Crystal record: Ag2CaH2Cl2 (P4/mmm)

Ag2CaH2Cl2 was modelled from K2CaH2Br2 (P4/mmm; itself a randomly generated crystal) by replacing Br by Cl, then replacing K by Rb, then replacing Rb by Ag.

How was it computed?
Structure relaxed by r2SCAN+D3(BJ) in the program VASP. Relaxed separately: PBE+D3(BJ) (GPAW), the machine-learned potential PET-MAD-S 1.6+D3(BJ) and LDA (VASP).

Computing times, on virtual CPUs of a shared server
Method | k-points | One run
r2SCAN+D3(BJ) (VASP) | 6×6×3 | not given
r2SCAN+D3(BJ) (GPAW) | 6×6×3 | 2.1 min on 2 CPUs
PBE+D3(BJ) (GPAW) | 6×6×3 | 55 s on 2 CPUs
LDA (VASP) | 6×6×3 | not given
r2SCAN+rVV10 (VASP) | 6×6×3 | not given
PET-MAD-S 1.6+D3(BJ) | n/a | under 1 s on 1 CPU
One run is the wall time to compute the 7-atom cell from scratch, at fixed geometry with those k-points, plus any analysis of its bands, orbitals and charges, which differs between methods.

A machine-learned potential finds that this structure, once disturbed, distorts and gains at least 313 meV per atom.

Where are the atoms?
Tetragonal, P4/mmm (No. 123), with a = 4.057 Å, c = 8.744 Å
H 2e (0, 1/2, 1/2)
Ag 2h (1/2, 1/2, 0.333)
Ca 1b (0, 0, 1/2)
Cl 2g (0, 0, 0.203)

What does the calculation predict?
Formation energy (eV/atom): r2SCAN+D3(BJ) gives −0.459, PBE+D3(BJ) gives −0.372, PET-MAD-S 1.6+D3(BJ) gives −0.490, LDA gives −0.422
Volume per atom (Å³): r2SCAN+D3(BJ) gives 20.56, PBE+D3(BJ) gives 20.37, PET-MAD-S 1.6+D3(BJ) gives 20.97, LDA gives 19.11
Highest TO phonon at Γ (cm⁻¹): PBE+D3(BJ) gives 1664, PET-MAD-S 1.6+D3(BJ) gives 1730

It has no band gap in r2SCAN+D3(BJ).

What is known of its stability?
At 0 K, PBE+D3(BJ) finds it unstable, with imaginary vibration at the zone centre (down to 831i cm⁻¹).